Relaxed structures: Pnnm InS(010) on Pm-3m CsCl(110)

4 cells of InS(010) on 3 of CsCl(110), with [001] along [001]; the film is strained by +3.5% and −3.3% in the plane and +0.5% along its normal. The learned potential PET-MAD placed the film on the substrate, for up to three pairs of terminations. DFT then relaxed up to 6 Å on each side of the interface, with the rest of the substrate held and the rest of the film rigid, and the same atoms of each slab alone.

The interface (21 Cl, 21 Cs, 40 In and 40 S atoms), relaxed in r2SCAN+rVV10:
122
Lattice="4.0925 0 0 0 17.3629 0 0 0 60.48" pbc="T T F"
Cs 0.004 -0.001 7.075
Cl 2.047 2.89 7.096
Cs 0.004 5.787 7.075
Cl 2.047 8.677 7.096
Cs 0.004 11.575 7.075
Cl 2.047 14.465 7.096
Cl 2.044 0.001 9.941
Cl 2.044 5.789 9.941
Cl 2.044 11.576 9.941
Cs 0.008 2.9 9.963
Cs 0.008 8.688 9.963
Cs 0.008 14.475 9.963
Cs 0 0 12.874
Cl 2.046 2.894 12.874
Cs 0 5.788 12.874
Cl 2.046 8.681 12.874
Cs 0 11.575 12.874
Cl 2.046 14.469 12.874
Cl 2.046 0 15.768
Cs 0 2.894 15.768
Cl 2.046 5.788 15.768
Cs 0 8.681 15.768
Cl 2.046 11.575 15.768
Cs 0 14.469 15.768
Cs 0 0 18.662
Cl 2.046 2.894 18.662
Cs 0 5.788 18.662
Cl 2.046 8.681 18.662
Cs 0 11.575 18.662
Cl 2.046 14.469 18.662
Cs 4.069 8.702 21.538
Cl 2.039 11.566 21.466
Cs 0.002 14.435 21.509
Cs 0.002 2.905 21.55
Cl 2.053 0.147 21.698
Cl 2.044 5.655 21.743
Cl 2.054 14.406 24.212
Cl 2.004 8.75 24.269
Cs 4.085 11.576 24.439
Cs 0.026 16.975 24.629
Cs 4.078 6.173 24.744
Cl 0.215 2.775 26.043
S 2.08 12.199 27.372
S 3.741 8.688 27.646
S 2.201 0.044 27.664
S 2.311 5.197 27.77
In 0.321 3.703 28.346
In 0.018 11.24 28.386
In 1.69 7.58 28.698
In 0.137 16.627 28.824
In 0.453 2.448 30.98
In 0.631 6.609 31.083
In 0.536 10.906 31.065
In 0.488 15.14 31.099
S 2.535 0.827 31.355
S 2.679 4.978 31.415
S 2.579 9.331 31.431
S 2.524 13.629 31.367
S 0.535 2.847 33.496
S 0.535 7.188 33.496
S 0.535 11.528 33.496
S 0.535 15.869 33.496
In 2.584 0.05 33.846
In 2.584 4.39 33.846
In 2.584 8.731 33.846
In 2.584 13.072 33.846
In 2.579 1.026 36.441
In 2.579 5.367 36.441
In 2.579 9.708 36.441
In 2.579 14.048 36.441
S 0.536 2.57 36.792
S 0.536 6.91 36.792
S 0.536 11.251 36.792
S 0.536 15.592 36.792
S 2.584 0.399 38.876
S 2.584 4.74 38.876
S 2.584 9.081 38.876
S 2.584 13.421 38.876
In 0.535 3.195 39.225
In 0.535 7.536 39.225
In 0.535 11.877 39.225
In 0.535 16.217 39.225
In 0.538 2.22 41.822
In 0.538 6.561 41.822
In 0.538 10.902 41.822
In 0.538 15.242 41.822
S 2.582 0.677 42.17
S 2.582 5.018 42.17
S 2.582 9.359 42.17
S 2.582 13.699 42.17
S 0.535 2.847 44.254
S 0.535 7.188 44.254
S 0.535 11.528 44.254
S 0.535 15.869 44.254
In 2.584 0.05 44.604
In 2.584 4.39 44.604
In 2.584 8.731 44.604
In 2.584 13.072 44.604
In 2.579 1.026 47.2
In 2.579 5.367 47.2
In 2.579 9.708 47.2
In 2.579 14.048 47.2
S 0.536 2.57 47.55
S 0.536 6.91 47.55
S 0.536 11.251 47.55
S 0.536 15.592 47.55
S 2.584 0.405 49.654
S 2.584 4.745 49.654
S 2.584 9.086 49.654
S 2.584 13.427 49.654
In 0.537 3.195 49.987
In 0.537 7.536 49.987
In 0.537 11.877 49.987
In 0.537 16.218 49.987
In 0.521 1.924 52.464
In 0.521 6.265 52.464
In 0.521 10.605 52.464
In 0.521 14.946 52.464
S 2.569 0.886 53.393
S 2.569 5.227 53.393
S 2.569 9.567 53.393
S 2.569 13.908 53.393

The strained slab of Pnnm InS(010) alone (40 In and 40 S atoms), relaxed in r2SCAN+rVV10:
80
Lattice="4.0925 0 0 0 17.3629 0 0 0 40.32" pbc="T T F"
S 1.956 11.69 6.982
S 1.87 4.566 7.316
S 3.525 8.226 7.282
S 3.487 0.785 7.732
In 3.991 10.849 8.009
In 1.477 7.093 8.226
In 3.894 3.379 8.287
In 1.442 17.238 9.047
In 0.461 10.855 10.806
In 0.499 2.747 10.884
In 0.689 6.736 10.885
In 0.657 15.193 10.86
S 2.556 0.983 11.231
S 2.694 13.688 11.159
S 2.669 5.039 11.268
S 2.523 9.247 11.256
S 0.548 2.853 13.325
S 0.548 7.194 13.325
S 0.548 11.535 13.325
S 0.548 15.876 13.325
In 2.598 0.056 13.675
In 2.598 4.397 13.675
In 2.598 8.738 13.675
In 2.598 13.078 13.675
In 2.593 1.033 16.271
In 2.593 5.373 16.271
In 2.593 9.714 16.271
In 2.593 14.055 16.271
S 0.549 2.576 16.621
S 0.549 6.917 16.621
S 0.549 11.258 16.621
S 0.549 15.599 16.621
S 2.597 0.406 18.705
S 2.597 4.746 18.705
S 2.597 9.087 18.705
S 2.597 13.428 18.705
In 0.548 3.202 19.054
In 0.548 7.542 19.054
In 0.548 11.883 19.054
In 0.548 16.224 19.054
In 0.552 2.227 21.651
In 0.552 6.567 21.651
In 0.552 10.908 21.651
In 0.552 15.249 21.651
S 2.596 0.684 22
S 2.596 5.024 22
S 2.596 9.365 22
S 2.596 13.706 22
S 0.548 2.853 24.083
S 0.548 7.194 24.083
S 0.548 11.535 24.083
S 0.548 15.876 24.083
In 2.598 0.056 24.433
In 2.598 4.397 24.433
In 2.598 8.738 24.433
In 2.598 13.078 24.433
In 2.593 1.033 27.029
In 2.593 5.373 27.029
In 2.593 9.714 27.029
In 2.593 14.055 27.029
S 0.549 2.576 27.379
S 0.549 6.917 27.379
S 0.549 11.258 27.379
S 0.549 15.599 27.379
S 2.598 0.411 29.483
S 2.598 4.752 29.483
S 2.598 9.092 29.483
S 2.598 13.433 29.483
In 0.551 3.202 29.817
In 0.551 7.543 29.817
In 0.551 11.883 29.817
In 0.551 16.224 29.817
In 0.534 1.931 32.294
In 0.534 6.271 32.294
In 0.534 10.612 32.294
In 0.534 14.953 32.294
S 2.583 0.892 33.222
S 2.583 5.233 33.222
S 2.583 9.574 33.222
S 2.583 13.915 33.222
